Relaxed surfaces of Hg2LiInTe4 (I-42m)

Miller indices refer to the conventional cell with roughly a = 6.5 Å, c = 12.6 Å. A slab's termination, or an adsorbate's site, needn't be the most stable one. Unless it was free, the lattice is the bulk crystal's, which may come from another functional.

A (001) slab (4 Hg, 2 In, 2 Li and 8 Te atoms), relaxed in r2SCAN+rVV10:
16
Lattice="6.4816 0 0 0 6.4816 0 0 0 27.1313" pbc="T T F"
Hg 0 3.241 8.585
Te 1.915 1.431 8.707
Te 4.566 5.05 8.707
Li 0 0 10.224
In 3.241 3.241 10.432
Te 4.987 1.624 11.915
Te 1.494 4.858 11.915
Hg 3.241 0 13.395
Hg 0 3.241 13.737
Te 1.747 1.617 15.216
Te 4.735 4.865 15.216
In 0 0 16.699
Li 3.241 3.241 16.907
Te 5.156 1.81 18.424
Te 1.325 4.672 18.424
Hg 3.241 0 18.547

A (001) slab (4 Hg, 2 In, 2 Li and 8 Te atoms), relaxed in r2SCAN+rVV10 with the first 8 atoms held:
16
Lattice="6.4816 0 0 0 6.4816 0 0 0 25.589" pbc="T T F"
Hg 3.241 0 10.368
Hg 0 3.241 10.368
Te 1.652 1.652 12.023
Te 4.829 4.829 12.023
In 0 0 13.566
Li 3.241 3.241 13.566
Te 4.829 1.652 15.108
Te 1.652 4.829 15.108
In 3.241 3.241 6.561
Li 0 0 8.038
Te 4.721 1.76 8.685
Te 1.76 4.721 8.685
Hg 3.241 0 16.819
Hg 0 3.241 16.819
Te 0.987 0.987 18.438
Te 5.495 5.495 18.438

A (110) slab (6 Hg, 3 In, 3 Li and 12 Te atoms), relaxed in r2SCAN+rVV10 with the first 8 atoms held:
24
Lattice="7.8683 0 0 -2.529 7.4508 0 0 0 25.8432" pbc="T T F"
In 0 0 11.753
Te 2.615 1.001 11.753
Li 2.67 3.725 11.753
Te 5.232 4.653 11.753
Hg 3.934 0 14.045
Hg -1.264 3.725 14.045
Te 1.416 4.624 14
Te 6.615 0.898 14.09
Te 2.731 0.872 6.919
Te 5.391 4.585 6.919
Li -2.257 7.256 7.552
In 3.055 3.45 7.739
Hg 3.849 0.075 9.361
Hg 6.506 3.782 9.361
Te 6.579 0.924 9.457
Te 1.362 4.663 9.55
Te 2.49 0.927 16.3
Te 5.262 4.795 16.3
In 2.662 3.731 16.361
Li 7.728 0.1 16.558
Hg -1.01 3.319 18.009
Hg 1.872 7.341 18.009
Te 1.429 4.615 18.69
Te 6.723 0.82 19.017

A (102) slab (10 Hg, 5 In, 5 Li and 20 Te atoms), relaxed in r2SCAN+rVV10:
40
Lattice="6.4816 0 0 0 18.2116 0 0 0 23.5705" pbc="T T F"
Te 1.753 15.877 6.863
Te 1.594 2.227 6.969
Te 1.788 11.283 7.037
Te 1.562 6.715 7.083
Li 0.343 13.614 7.463
Hg 0.367 18.035 7.78
In 0.317 4.4 7.937
Hg 0.326 9.141 7.894
Li 3.116 2.105 9.285
Te 4.794 13.626 9.326
In 3.176 11.359 9.435
Hg 2.846 15.781 9.37
Hg 3.081 6.724 9.469
Te 4.698 18.097 9.522
Te 4.672 4.366 9.656
Te 4.736 9.01 9.686
Hg 6.408 13.62 11.595
Te 1.599 2.095 11.669
Te 1.515 11.253 11.718
Li 6.459 8.984 11.785
In 6.318 18.09 11.785
Te 1.515 6.715 11.853
Te 1.599 15.873 11.901
Hg 6.408 4.349 11.976
Te 4.736 8.959 13.885
Te 4.672 13.602 13.915
Te 4.698 18.083 14.049
In 3.176 6.61 14.135
Hg 3.081 11.245 14.102
Hg 2.846 2.187 14.2
Te 4.794 4.343 14.245
Li 3.116 15.863 14.286
In 0.317 13.569 15.634
Hg 0.326 8.827 15.677
Hg 0.367 18.145 15.79
Li 0.343 4.355 16.108
Te 1.788 6.686 16.533
Te 1.562 11.254 16.488
Te 1.594 15.742 16.601
Te 1.753 2.092 16.707

A (105) slab (10 Hg, 5 In, 5 Li and 20 Te atoms), relaxed in r2SCAN+rVV10 with the first 16 atoms held:
40
Lattice="6.4816 0 0 -3.2408 17.4205 0 0 0 27.6609" pbc="T T F"
Te -1.588 11.636 11.696
Hg 0 6.537 11.929
Te 4.829 1.377 12.186
In 3.241 13.74 12.524
Te 1.588 8.681 12.863
Hg 3.241 3.522 13.119
Te -1.588 15.843 13.352
Li 0 10.725 13.714
Te 4.893 5.607 14.076
Hg 0 0.508 14.309
Te 1.588 12.769 14.565
In 3.241 7.711 14.904
Te 1.588 2.652 15.242
Hg 0 14.914 15.499
Te -1.588 9.814 15.732
Li 0 4.696 16.094
Te 5.336 3.345 7.928
Hg 3.402 1.655 8.499
Te 1.489 0.02 9.261
Li 3.974 5.24 9.363
Te -1.073 7.572 9.492
In 0.131 2.297 10.23
Te 2.121 14.945 10.206
Hg 0.169 13.299 10.723
Te 1.766 4.487 10.918
Hg 3.54 8.525 11.052
Li 0.074 16.678 11.27
Te 1.744 16.953 16.458
Hg 3.256 11.888 16.761
Te 1.81 6.665 17.028
In 3.309 1.646 17.273
Hg 0.559 9.065 17.373
Te -1.708 14.093 17.58
Te 4.643 3.985 18.084
Li 3.32 16.186 18.735
Hg 0.085 2.349 18.911
Te 1.715 11.008 18.969
In 0.534 13.535 19.132
Te 2.004 0.632 19.537
Te 1.513 15.457 20.613
